Relaxed structures from a DFT study of Cl substituting for Mo at the coincidence interface of tetragonal MoSi2(110) with Ta-terminated WC-type TaN(0001)

They can include metastable forms and reference structures, such as a clean host or a free molecule. Learned potentials proposed many of the starting structures, and made any amorphous part.

A periodic cell (ClMo23N27Si48Ta36), relaxed in r2SCAN with the first 30 atoms held:
135
Lattice="9.0347 0 0 4.4959 7.8367 0 -0.1181 0.2051 24.6637" pbc="T T T"
Si 6.396 1.415 0.064
Si 6.456 6.654 0.063
N 3.025 5.264 20.648
N 9.002 5.301 20.585
N 1.533 2.676 20.651
N 4.552 2.669 20.668
N 7.564 2.652 20.658
N 6.036 5.262 20.691
N 4.522 7.891 20.704
N 7.547 7.896 20.689
N 10.575 7.888 20.663
Ta 10.449 4.485 22.004
Ta 9.118 1.787 22.111
Ta 3.07 1.867 22.112
Ta 4.491 4.326 22.139
Ta 7.537 4.374 22.051
Ta 9.072 7.039 22.062
Ta 12.073 6.965 22.113
Ta 6.097 1.79 22.206
Ta 6.049 6.993 22.217
Si 8.618 5.545 24.273
Si 1.763 1.58 24.407
Si 4.114 2.877 24.397
Si 8.509 3.006 24.384
Si 4.082 5.661 24.409
Si 10.723 6.897 24.375
Mo 4.014 0.326 24.519
Mo 8.524 0.362 24.508
Mo 10.94 4.186 24.495
Mo 6.291 4.3 24.497
Si 9.827 3.382 2.013
Si 3.027 4.677 2.04
Si 7.549 4.686 2.049
Mo 9.806 5.981 2.048
Si 5.263 0.746 2.126
Si 0.763 0.767 2.056
Mo 3.035 2.06 2.071
Mo 7.561 2.09 2.083
Si 5.291 3.39 2.054
Mo 5.267 5.991 2.093
Si 7.561 7.306 2.131
Si 12.048 7.297 2.056
Mo 4.169 0.083 4.343
Mo 8.676 0.094 4.328
Si 1.912 1.414 4.292
Si 6.438 1.409 4.336
Si 4.139 2.702 4.296
Si 8.668 2.705 4.337
Mo 6.414 4.013 4.327
Mo 10.926 4.019 4.319
Si 4.154 5.324 4.338
Si 8.683 5.317 4.313
Si 6.387 6.611 4.34
Si 10.909 6.609 4.311
Si 0.749 0.712 6.534
Mo 3.016 2.049 6.535
Si 5.298 3.347 6.541
Si 5.275 0.722 6.599
Mo 7.54 2.031 6.597
Si 9.808 3.342 6.582
Si 3.006 4.636 6.582
Si 7.51 4.625 6.592
Mo 9.795 5.936 6.59
Mo 5.275 5.952 6.597
Si 7.54 7.262 6.596
Si 12.07 7.269 6.592
Si 1.864 1.394 8.671
Si 4.137 2.703 8.695
Si 8.669 5.299 8.783
Si 10.873 6.582 8.773
Mo 8.643 7.908 8.775
Si 6.39 1.352 8.899
Si 8.671 2.643 8.889
Mo 6.361 3.942 8.854
Mo 10.928 3.951 8.88
Si 4.155 5.262 8.877
Si 6.408 6.592 8.892
Mo 13.206 7.901 8.852
Si 7.64 4.527 10.825
Si 12.048 7.021 10.809
Cl 3.183 1.31 10.911
Mo 9.758 5.882 11.023
Mo 7.561 1.952 11.124
Mo 5.323 5.845 11.124
Si 9.786 3.334 11.291
Si 2.97 4.6 11.276
Si 0.448 0.402 11.506
Si 5.6 3.384 11.505
Si 5.668 0.39 11.574
Si 7.561 6.809 11.607
Ta 7.544 4.444 13.416
Ta 12.109 7.103 13.387
Ta 3.065 1.802 13.53
Ta 4.449 4.436 13.536
Ta 10.633 4.425 13.548
Ta 6.036 1.838 13.601
Ta 9.151 1.868 13.55
Ta 6.033 7.108 13.619
Ta 9.101 7.071 13.634
N 1.571 2.691 14.997
N 4.533 2.697 14.993
N 7.57 2.713 14.966
N 3.051 5.324 14.991
N 6.046 5.314 14.962
N 9.066 5.315 14.972
N 4.531 7.949 14.995
N 7.557 7.94 15.018
N 10.576 7.952 15.018
Ta 3.049 1.827 16.407
Ta 6.062 1.832 16.412
Ta 9.072 1.833 16.396
Ta 4.548 4.441 16.392
Ta 7.558 4.44 16.362
Ta 10.572 4.443 16.383
Ta 6.045 7.05 16.419
Ta 9.062 7.052 16.415
Ta 12.072 7.058 16.376
N 1.539 2.687 17.822
N 4.553 2.688 17.838
N 7.561 2.689 17.822
N 3.039 5.308 17.814
N 6.047 5.302 17.825
N 9.052 5.296 17.806
N 4.532 7.909 17.831
N 7.539 7.914 17.841
N 10.569 7.917 17.831
Ta 7.543 4.421 19.226
Ta 10.556 4.422 19.222
Ta 9.045 7.037 19.241
Ta 3.041 1.805 19.266
Ta 6.061 1.804 19.273
Ta 9.07 1.805 19.254
Ta 4.54 4.42 19.261
Ta 6.037 7.031 19.285
Ta 12.066 7.027 19.252

A periodic cell (ClMo23N27Si48Ta36), relaxed in r2SCAN with the first 30 atoms held:
135
Lattice="9.0347 0 0 4.4959 7.8367 0 -0.1181 0.2051 24.6637" pbc="T T T"
Si 6.396 1.415 0.064
Si 6.456 6.654 0.063
N 3.025 5.264 20.648
N 9.002 5.301 20.585
N 1.533 2.676 20.651
N 4.552 2.669 20.668
N 7.564 2.652 20.658
N 6.036 5.262 20.691
N 4.522 7.891 20.704
N 7.547 7.896 20.689
N 10.575 7.888 20.663
Ta 10.449 4.485 22.004
Ta 9.118 1.787 22.111
Ta 3.07 1.867 22.112
Ta 4.491 4.326 22.139
Ta 7.537 4.374 22.051
Ta 9.072 7.039 22.062
Ta 12.073 6.965 22.113
Ta 6.097 1.79 22.206
Ta 6.049 6.993 22.217
Si 8.618 5.545 24.273
Si 1.763 1.58 24.407
Si 4.114 2.877 24.397
Si 8.509 3.006 24.384
Si 4.082 5.661 24.409
Si 10.723 6.897 24.375
Mo 4.014 0.326 24.519
Mo 8.524 0.362 24.508
Mo 10.94 4.186 24.495
Mo 6.291 4.3 24.497
Si 9.843 3.413 2.025
Si 3.043 4.708 2.047
Si 0.782 0.8 2.068
Si 5.281 0.781 2.139
Mo 3.053 2.095 2.079
Mo 7.576 2.121 2.083
Si 5.307 3.42 2.068
Si 7.565 4.718 2.058
Mo 5.284 6.023 2.099
Mo 9.824 6.013 2.053
Si 7.577 7.34 2.139
Si 12.068 7.331 2.075
Mo 8.711 0.156 4.34
Si 1.941 1.474 4.332
Si 4.169 2.759 4.328
Si 8.701 2.764 4.35
Mo 6.444 4.077 4.332
Mo 10.958 4.075 4.333
Si 8.717 5.38 4.326
Si 10.942 6.674 4.319
Mo 4.198 0.15 4.353
Si 6.471 1.474 4.364
Si 4.186 5.384 4.353
Si 6.418 6.678 4.354
Si 0.804 0.82 6.601
Si 5.325 0.813 6.637
Mo 3.069 2.118 6.592
Mo 7.586 2.119 6.607
Si 5.334 3.43 6.574
Si 9.85 3.424 6.635
Si 3.05 4.724 6.59
Si 7.569 4.722 6.569
Mo 5.319 6.045 6.613
Mo 9.834 6.048 6.581
Si 7.589 7.365 6.616
Si 12.105 7.36 6.597
Si 4.191 2.766 8.819
Mo 6.439 4.097 8.824
Mo 10.991 4.105 8.824
Si 8.757 5.392 8.759
Si 10.948 6.686 8.828
Mo 4.223 0.194 8.893
Mo 8.745 0.167 8.879
Si 1.958 1.495 8.902
Si 6.503 1.501 8.914
Si 4.179 5.402 8.862
Si 6.458 6.722 8.869
Si 8.688 2.78 9.012
Si 7.551 5.028 10.815
Si 12.028 7.428 10.931
Si 5.2 3.561 10.968
Mo 3.125 2.277 11.091
Si 9.919 3.415 11.071
Mo 5.332 6.035 11.109
Mo 9.781 5.984 11.078
Si 0.834 0.786 11.242
Si 3.001 4.867 11.229
Si 5.284 0.633 11.307
Si 7.539 7.492 11.392
Cl 7.496 2.583 11.974
Ta 12.047 6.919 13.429
Ta 5.877 1.803 13.506
Ta 9.109 1.805 13.503
Ta 4.433 4.385 13.479
Ta 10.608 4.37 13.498
Ta 7.513 4.499 13.469
Ta 2.991 1.656 13.635
Ta 5.973 7.005 13.588
Ta 9.029 7.019 13.582
N 1.514 2.636 14.984
N 4.486 2.64 14.988
N 7.514 2.65 14.954
N 3.011 5.247 14.963
N 6.013 5.267 14.952
N 9.024 5.267 14.955
N 7.506 7.83 15.049
N 4.497 7.876 14.96
N 10.512 7.893 14.962
Ta 3.011 1.772 16.422
Ta 6.027 1.78 16.379
Ta 9.028 1.78 16.377
Ta 4.515 4.385 16.376
Ta 7.524 4.386 16.362
Ta 10.533 4.387 16.368
Ta 6.006 6.997 16.417
Ta 9.027 6.999 16.404
Ta 12.033 7.01 16.364
N 7.533 2.648 17.808
N 1.507 2.653 17.817
N 4.534 2.654 17.831
N 3.015 5.27 17.8
N 6.019 5.264 17.82
N 9.03 5.26 17.798
N 4.505 7.878 17.823
N 7.514 7.874 17.842
N 10.545 7.885 17.816
Ta 9.056 1.786 19.248
Ta 7.531 4.401 19.223
Ta 10.543 4.403 19.217
Ta 9.033 7.019 19.236
Ta 12.052 7.009 19.245
Ta 3.028 1.787 19.265
Ta 6.048 1.786 19.263
Ta 4.527 4.401 19.256
Ta 6.024 7.012 19.283

A periodic cell (ClMo23N27Si48Ta36), relaxed in r2SCAN with the first 30 atoms held:
135
Lattice="9.0347 0 0 4.4959 7.8367 0 -0.1181 0.2051 24.6637" pbc="T T T"
Si 6.396 1.415 0.064
Si 6.456 6.654 0.063
N 3.025 5.264 20.648
N 9.002 5.301 20.585
N 1.533 2.676 20.651
N 4.552 2.669 20.668
N 7.564 2.652 20.658
N 6.036 5.262 20.691
N 4.522 7.891 20.704
N 7.547 7.896 20.689
N 10.575 7.888 20.663
Ta 10.449 4.485 22.004
Ta 9.118 1.787 22.111
Ta 3.07 1.867 22.112
Ta 4.491 4.326 22.139
Ta 7.537 4.374 22.051
Ta 9.072 7.039 22.062
Ta 12.073 6.965 22.113
Ta 6.097 1.79 22.206
Ta 6.049 6.993 22.217
Si 8.618 5.545 24.273
Si 1.763 1.58 24.407
Si 4.114 2.877 24.397
Si 8.509 3.006 24.384
Si 4.082 5.661 24.409
Si 10.723 6.897 24.375
Mo 4.014 0.326 24.519
Mo 8.524 0.362 24.508
Mo 10.94 4.186 24.495
Mo 6.291 4.3 24.497
Si 9.832 3.406 2.024
Si 3.032 4.701 2.045
Si 0.77 0.793 2.065
Si 5.267 0.772 2.136
Mo 3.04 2.087 2.081
Mo 7.565 2.113 2.085
Si 5.294 3.413 2.065
Si 7.553 4.71 2.056
Mo 5.272 6.016 2.1
Mo 9.812 6.005 2.056
Si 7.564 7.332 2.137
Si 12.056 7.324 2.071
Mo 8.685 0.147 4.342
Si 1.92 1.461 4.324
Si 6.445 1.459 4.349
Si 4.145 2.747 4.328
Si 8.681 2.752 4.346
Mo 6.424 4.058 4.331
Mo 10.939 4.063 4.338
Si 4.162 5.369 4.348
Si 8.695 5.369 4.321
Si 10.92 6.659 4.32
Mo 4.174 0.135 4.356
Si 6.394 6.663 4.356
Si 0.784 0.796 6.589
Si 5.276 0.788 6.618
Mo 3.04 2.098 6.597
Mo 7.557 2.102 6.616
Si 5.294 3.416 6.562
Si 9.839 3.419 6.607
Si 3.024 4.715 6.625
Si 7.537 4.71 6.561
Mo 5.29 6.022 6.6
Mo 9.803 6.028 6.589
Si 7.545 7.343 6.625
Si 12.078 7.333 6.593
Si 8.712 2.739 8.841
Si 4.135 2.779 8.807
Mo 6.42 4.031 8.806
Si 8.679 5.422 8.777
Si 10.898 6.659 8.83
Mo 4.151 0.147 8.913
Mo 8.716 0.16 8.861
Si 6.425 1.416 8.862
Si 1.932 1.473 8.933
Mo 10.941 4.08 8.859
Si 6.381 6.65 8.856
Si 4.207 5.391 8.954
Si 7.764 4.476 10.775
Si 12.156 7.2 10.893
Si 5.397 3.06 10.971
Mo 7.593 2.019 11.097
Mo 3.108 2.321 11.103
Mo 9.697 5.937 11.09
Si 0.871 0.672 11.232
Si 9.845 3.345 11.233
Si 5.464 0.562 11.315
Si 2.922 4.868 11.292
Si 7.642 7.662 11.446
Cl 5.84 5.437 11.966
Ta 7.595 4.4 13.436
Ta 12 7.05 13.435
Ta 6.036 1.824 13.535
Ta 9.1 1.814 13.518
Ta 4.418 4.338 13.497
Ta 10.602 4.371 13.538
Ta 3.075 1.681 13.63
Ta 9.079 7.035 13.58
Ta 6 7.109 13.557
N 7.565 2.66 14.934
N 1.538 2.656 14.994
N 4.518 2.664 14.996
N 3.032 5.269 14.96
N 6.037 5.268 14.953
N 9.054 5.268 14.952
N 7.525 7.844 15.035
N 4.512 7.908 14.967
N 10.557 7.906 14.982
Ta 3.034 1.784 16.422
Ta 6.047 1.796 16.392
Ta 9.06 1.793 16.387
Ta 4.538 4.404 16.376
Ta 7.543 4.402 16.356
Ta 10.556 4.403 16.378
Ta 6.026 7.004 16.403
Ta 9.044 7.011 16.403
Ta 12.059 7.019 16.371
N 1.525 2.66 17.821
N 4.548 2.663 17.833
N 7.548 2.661 17.811
N 3.033 5.28 17.805
N 6.035 5.275 17.813
N 9.042 5.272 17.799
N 4.524 7.883 17.824
N 7.527 7.88 17.838
N 10.558 7.893 17.818
Ta 7.538 4.407 19.222
Ta 10.551 4.408 19.219
Ta 9.04 7.023 19.236
Ta 12.061 7.014 19.247
Ta 3.036 1.791 19.266
Ta 6.056 1.791 19.267
Ta 9.064 1.791 19.251
Ta 4.535 4.406 19.256
Ta 6.032 7.017 19.28

A periodic cell (ClMo23N27Si48Ta36), relaxed in r2SCAN with the first 30 atoms held:
135
Lattice="9.0347 0 0 4.4959 7.8367 0 -0.1181 0.2051 24.6637" pbc="T T T"
Si 6.396 1.415 0.064
Si 6.456 6.654 0.063
N 3.025 5.264 20.648
N 9.002 5.301 20.585
N 1.533 2.676 20.651
N 4.552 2.669 20.668
N 7.564 2.652 20.658
N 6.036 5.262 20.691
N 4.522 7.891 20.704
N 7.547 7.896 20.689
N 10.575 7.888 20.663
Ta 10.449 4.485 22.004
Ta 9.118 1.787 22.111
Ta 3.07 1.867 22.112
Ta 4.491 4.326 22.139
Ta 7.537 4.374 22.051
Ta 9.072 7.039 22.062
Ta 12.073 6.965 22.113
Ta 6.097 1.79 22.206
Ta 6.049 6.993 22.217
Si 8.618 5.545 24.273
Si 1.763 1.58 24.407
Si 4.114 2.877 24.397
Si 8.509 3.006 24.384
Si 4.082 5.661 24.409
Si 10.723 6.897 24.375
Mo 4.014 0.326 24.519
Mo 8.524 0.362 24.508
Mo 10.94 4.186 24.495
Mo 6.291 4.3 24.497
Si 9.824 3.4 2.022
Si 3.024 4.696 2.047
Si 0.762 0.786 2.07
Si 5.259 0.766 2.133
Mo 3.031 2.08 2.079
Mo 7.557 2.109 2.083
Si 5.287 3.408 2.067
Si 7.545 4.704 2.059
Mo 5.265 6.009 2.096
Mo 9.804 5.999 2.055
Si 7.556 7.326 2.139
Si 12.046 7.316 2.071
Mo 8.67 0.132 4.337
Si 1.906 1.449 4.329
Si 6.428 1.445 4.34
Si 4.13 2.736 4.327
Si 8.664 2.74 4.342
Mo 6.407 4.05 4.333
Mo 10.925 4.05 4.332
Si 4.148 5.361 4.35
Si 8.68 5.359 4.33
Si 10.903 6.647 4.329
Mo 4.157 0.127 4.351
Si 6.38 6.651 4.354
Si 0.754 0.774 6.588
Si 5.258 0.771 6.612
Mo 3.015 2.083 6.61
Mo 7.532 2.075 6.583
Si 5.272 3.395 6.569
Si 9.809 3.405 6.59
Si 2.994 4.694 6.596
Si 7.519 4.697 6.597
Mo 5.265 6.012 6.601
Mo 9.775 6.012 6.59
Si 7.53 7.323 6.612
Si 12.046 7.316 6.616
Si 6.393 1.417 8.849
Si 8.624 2.728 8.779
Mo 6.371 4.02 8.793
Mo 10.9 4.056 8.843
Mo 8.679 0.126 8.867
Mo 4.131 0.158 8.903
Si 1.888 1.445 8.9
Si 4.13 2.767 8.878
Si 4.145 5.365 8.866
Si 8.686 5.376 8.866
Si 10.834 6.619 8.893
Si 6.406 6.654 8.877
Si 7.441 4.594 10.837
Si 11.921 7.29 10.889
Si 9.767 3.085 10.975
Mo 7.519 2.06 11.075
Mo 3 2.32 11.116
Mo 5.386 5.964 11.117
Si 5.323 3.361 11.181
Si 3.083 4.883 11.249
Si 0.634 0.608 11.316
Si 5.207 0.698 11.257
Si 7.479 7.643 11.382
Cl 9.336 5.51 11.978
Ta 7.52 4.418 13.44
Ta 12.168 7.075 13.412
Ta 6.031 1.834 13.52
Ta 9.082 1.851 13.539
Ta 4.508 4.391 13.511
Ta 10.694 4.361 13.508
Ta 3.037 1.703 13.63
Ta 6.015 7.029 13.586
Ta 9.084 7.152 13.575
N 7.555 2.676 14.94
N 3.055 5.28 14.95
N 1.568 2.671 14.994
N 4.552 2.679 14.99
N 6.051 5.282 14.954
N 9.063 5.279 14.956
N 4.543 7.911 14.979
N 7.559 7.862 15.043
N 10.581 7.936 14.972
Ta 3.05 1.794 16.421
Ta 6.061 1.806 16.391
Ta 9.074 1.807 16.389
Ta 4.55 4.412 16.383
Ta 7.56 4.413 16.361
Ta 10.569 4.415 16.364
Ta 6.047 7.019 16.416
Ta 9.063 7.017 16.395
Ta 12.07 7.031 16.366
N 1.535 2.669 17.819
N 4.559 2.669 17.833
N 7.56 2.668 17.813
N 3.038 5.288 17.802
N 6.046 5.283 17.821
N 9.056 5.279 17.793
N 4.532 7.892 17.824
N 7.54 7.889 17.84
N 10.568 7.899 17.817
Ta 7.544 4.41 19.223
Ta 10.557 4.412 19.216
Ta 9.046 7.027 19.234
Ta 12.066 7.018 19.246
Ta 3.042 1.795 19.266
Ta 6.061 1.794 19.267
Ta 9.069 1.795 19.251
Ta 4.54 4.411 19.257
Ta 6.037 7.021 19.283

A periodic cell (ClMo23N27Si48Ta36), relaxed in r2SCAN with the first 30 atoms held:
135
Lattice="9.0347 0 0 4.4959 7.8367 0 -0.1181 0.2051 24.6637" pbc="T T T"
Si 6.396 1.415 0.064
Si 6.456 6.654 0.063
N 3.025 5.264 20.648
N 9.002 5.301 20.585
N 1.533 2.676 20.651
N 4.552 2.669 20.668
N 7.564 2.652 20.658
N 6.036 5.262 20.691
N 4.522 7.891 20.704
N 7.547 7.896 20.689
N 10.575 7.888 20.663
Ta 10.449 4.485 22.004
Ta 9.118 1.787 22.111
Ta 3.07 1.867 22.112
Ta 4.491 4.326 22.139
Ta 7.537 4.374 22.051
Ta 9.072 7.039 22.062
Ta 12.073 6.965 22.113
Ta 6.097 1.79 22.206
Ta 6.049 6.993 22.217
Si 8.618 5.545 24.273
Si 1.763 1.58 24.407
Si 4.114 2.877 24.397
Si 8.509 3.006 24.384
Si 4.082 5.661 24.409
Si 10.723 6.897 24.375
Mo 4.014 0.326 24.519
Mo 8.524 0.362 24.508
Mo 10.94 4.186 24.495
Mo 6.291 4.3 24.497
Si 9.834 3.407 2.02
Si 3.035 4.699 2.047
Si 0.771 0.79 2.057
Si 5.27 0.771 2.136
Mo 3.046 2.087 2.076
Mo 7.567 2.115 2.08
Si 5.299 3.413 2.066
Si 7.556 4.709 2.058
Mo 5.277 6.011 2.095
Mo 9.815 6.003 2.056
Si 7.569 7.33 2.135
Si 12.055 7.319 2.059
Mo 8.687 0.138 4.306
Si 1.942 1.467 4.295
Si 6.449 1.453 4.34
Si 4.16 2.748 4.331
Si 8.688 2.758 4.337
Mo 6.43 4.059 4.343
Mo 10.944 4.056 4.332
Si 4.164 5.366 4.343
Si 8.708 5.37 4.331
Si 6.41 6.656 4.345
Si 10.928 6.658 4.335
Mo 4.177 0.134 4.351
Si 0.787 0.79 6.436
Si 5.305 0.794 6.613
Mo 3.061 2.103 6.598
Mo 7.552 2.12 6.576
Si 5.31 3.408 6.588
Si 9.841 3.384 6.628
Si 3.037 4.705 6.6
Si 7.563 4.714 6.584
Mo 5.307 5.995 6.583
Mo 9.825 6.031 6.593
Si 7.538 7.35 6.636
Si 12.112 7.35 6.627
Cl 0.486 0.614 8.805
Si 8.756 5.407 8.827
Si 10.945 6.668 8.811
Mo 4.233 0.162 8.889
Si 6.54 1.402 8.878
Si 4.307 2.835 8.924
Si 8.631 2.878 8.897
Mo 6.454 4.064 8.857
Mo 10.977 4.098 8.863
Si 4.195 5.46 8.887
Si 6.513 6.557 8.911
Si 2.278 1.66 8.953
Si 12.186 7.354 10.743
Si 7.607 4.757 10.928
Mo 7.581 2.058 11.148
Mo 3.126 2.275 11.146
Mo 9.798 5.99 11.101
Si 5.435 3.404 11.234
Si 9.778 3.366 11.228
Mo 5.352 5.981 11.157
Si 5.346 0.674 11.266
Si 3.025 4.846 11.256
Si 7.554 7.41 11.389
Si 0.795 0.667 11.508
Ta 7.513 4.436 13.432
Ta 12.072 7.056 13.384
Ta 5.989 1.836 13.519
Ta 4.432 4.397 13.497
Ta 10.63 4.396 13.518
Ta 3.015 1.635 13.624
Ta 9.039 1.878 13.587
Ta 5.996 7.008 13.629
Ta 9.086 7.019 13.572
N 1.534 2.662 14.998
N 4.507 2.658 14.984
N 7.525 2.66 14.954
N 3.033 5.283 14.958
N 6.019 5.268 14.965
N 9.053 5.281 14.951
N 4.51 7.902 14.99
N 10.552 7.911 14.961
N 7.527 7.832 15.057
Ta 3.029 1.784 16.421
Ta 6.037 1.796 16.389
Ta 9.054 1.795 16.404
Ta 4.529 4.4 16.381
Ta 7.538 4.402 16.363
Ta 10.552 4.406 16.371
Ta 6.025 7.007 16.429
Ta 9.044 7.008 16.4
Ta 12.054 7.024 16.361
N 1.524 2.663 17.823
N 4.543 2.663 17.832
N 7.541 2.662 17.817
N 3.026 5.283 17.802
N 6.032 5.271 17.824
N 9.04 5.271 17.798
N 4.517 7.883 17.831
N 7.528 7.884 17.844
N 10.556 7.892 17.816
Ta 7.536 4.406 19.225
Ta 10.55 4.409 19.218
Ta 9.039 7.024 19.236
Ta 12.058 7.014 19.247
Ta 3.035 1.792 19.267
Ta 6.054 1.79 19.267
Ta 9.062 1.791 19.255
Ta 4.533 4.406 19.257
Ta 6.03 7.017 19.287

A slab (ClMo23N27Si48Ta36), relaxed in r2SCAN with the first 30 atoms held:
135
Lattice="9.0347 0 0 4.4959 7.8367 0 0 0 35.28" pbc="T T F"
N 6.079 0.051 13.647
N 7.564 2.652 13.641
N 10.568 2.676 13.634
N 3.025 5.264 13.631
N 9.002 5.301 13.569
N 3.051 0.059 13.673
N 9.061 0.054 13.688
N 4.552 2.669 13.652
N 6.036 5.262 13.674
Ta 7.537 4.374 15.035
Ta 10.449 4.485 14.988
Ta 9.072 7.039 15.046
Ta 9.118 1.787 15.095
Ta 3.07 1.867 15.096
Ta 4.491 4.326 15.123
Ta 12.073 6.965 15.097
Ta 6.097 1.79 15.19
Ta 6.049 6.993 15.201
Si 8.618 5.545 17.257
Si 1.763 1.58 17.391
Si 4.114 2.877 17.381
Si 8.509 3.006 17.367
Si 4.082 5.661 17.393
Si 10.723 6.897 17.359
Mo 4.014 0.326 17.503
Mo 8.524 0.362 17.492
Mo 10.94 4.186 17.479
Mo 6.291 4.3 17.481
Si 6.278 1.62 17.712
Si 6.337 6.859 17.71
Cl 3.043 0.056 4.729
Ta 6.078 1.812 6.516
Ta 9.031 1.811 6.515
Ta 3.037 1.874 6.495
Ta 4.536 4.408 6.519
Ta 7.547 4.373 6.512
Ta 10.561 4.408 6.512
Ta 5.968 6.981 6.497
Ta 9.115 6.981 6.49
Ta 12.059 7.019 6.518
N 3.04 0.054 7.92
N 9.06 0.049 7.973
N 6.061 0.05 7.97
N 4.54 2.673 7.974
N 7.552 2.664 7.977
N 10.564 2.671 7.968
N 3.03 5.279 7.979
N 6.03 5.277 7.972
N 9.056 5.275 7.964
Ta 9.043 7.022 9.345
Ta 3.037 1.792 9.353
Ta 6.045 1.792 9.367
Ta 9.064 1.791 9.364
Ta 4.533 4.408 9.372
Ta 7.545 4.412 9.357
Ta 10.561 4.408 9.358
Ta 6.035 7.021 9.36
Ta 12.058 7.017 9.37
N 0.037 0.05 10.81
N 3.035 0.053 10.796
N 6.054 0.059 10.802
N 1.531 2.659 10.796
N 4.544 2.66 10.811
N 7.548 2.659 10.8
N 3.031 5.279 10.801
N 6.035 5.286 10.806
N 9.045 5.283 10.782
Ta 3.037 1.792 12.236
Ta 6.055 1.791 12.249
Ta 9.066 1.792 12.232
Ta 4.536 4.407 12.242
Ta 7.538 4.41 12.209
Ta 10.551 4.409 12.201
Ta 9.039 7.026 12.21
Ta 12.061 7.016 12.234
Ta 6.034 7.02 12.257
Si 0.653 0.995 19.722
Mo 2.922 2.288 19.726
Mo 7.447 2.316 19.733
Si 5.176 3.614 19.722
Si 9.713 3.608 19.68
Si 2.913 4.903 19.702
Si 7.434 4.912 19.717
Mo 5.153 6.217 19.746
Mo 9.692 6.207 19.697
Si 11.936 7.524 19.729
Si 5.15 0.975 19.79
Si 7.445 7.532 19.792
Mo 4.059 0.329 21.999
Mo 8.569 0.343 21.991
Si 1.804 1.659 21.992
Si 6.326 1.658 22.006
Si 4.029 2.946 21.993
Si 8.562 2.95 22.003
Mo 6.303 4.259 21.989
Mo 10.816 4.264 21.977
Si 4.044 5.567 22.009
Si 8.575 5.565 21.994
Si 6.278 6.862 22.009
Si 10.799 6.856 21.989
Mo 2.92 2.297 24.235
Mo 7.438 2.3 24.249
Si 0.664 0.993 24.279
Si 5.172 0.992 24.262
Si 5.175 3.605 24.279
Si 9.706 3.606 24.254
Si 2.903 4.9 24.255
Si 7.416 4.903 24.258
Mo 5.166 6.216 24.25
Mo 9.685 6.217 24.264
Si 7.427 7.531 24.264
Si 11.953 7.531 24.258
Mo 4.052 0.344 26.495
Mo 8.591 0.351 26.511
Si 6.324 1.654 26.53
Si 8.551 2.944 26.529
Mo 6.283 4.247 26.511
Mo 10.822 4.254 26.494
Si 4.053 5.572 26.529
Si 8.568 5.57 26.547
Si 6.281 6.861 26.531
Si 10.802 6.863 26.547
Si 1.838 1.672 26.594
Si 4.001 2.925 26.595
Si 5.17 0.96 28.736
Mo 7.437 2.299 28.676
Si 9.704 3.637 28.735
Si 2.878 4.916 28.735
Mo 5.167 6.217 28.676
Mo 9.685 6.217 28.678
Si 7.457 7.517 28.737
Si 0.637 0.977 28.78
Si 5.201 3.62 28.78
Si 7.386 4.886 28.8
Si 11.983 7.548 28.801
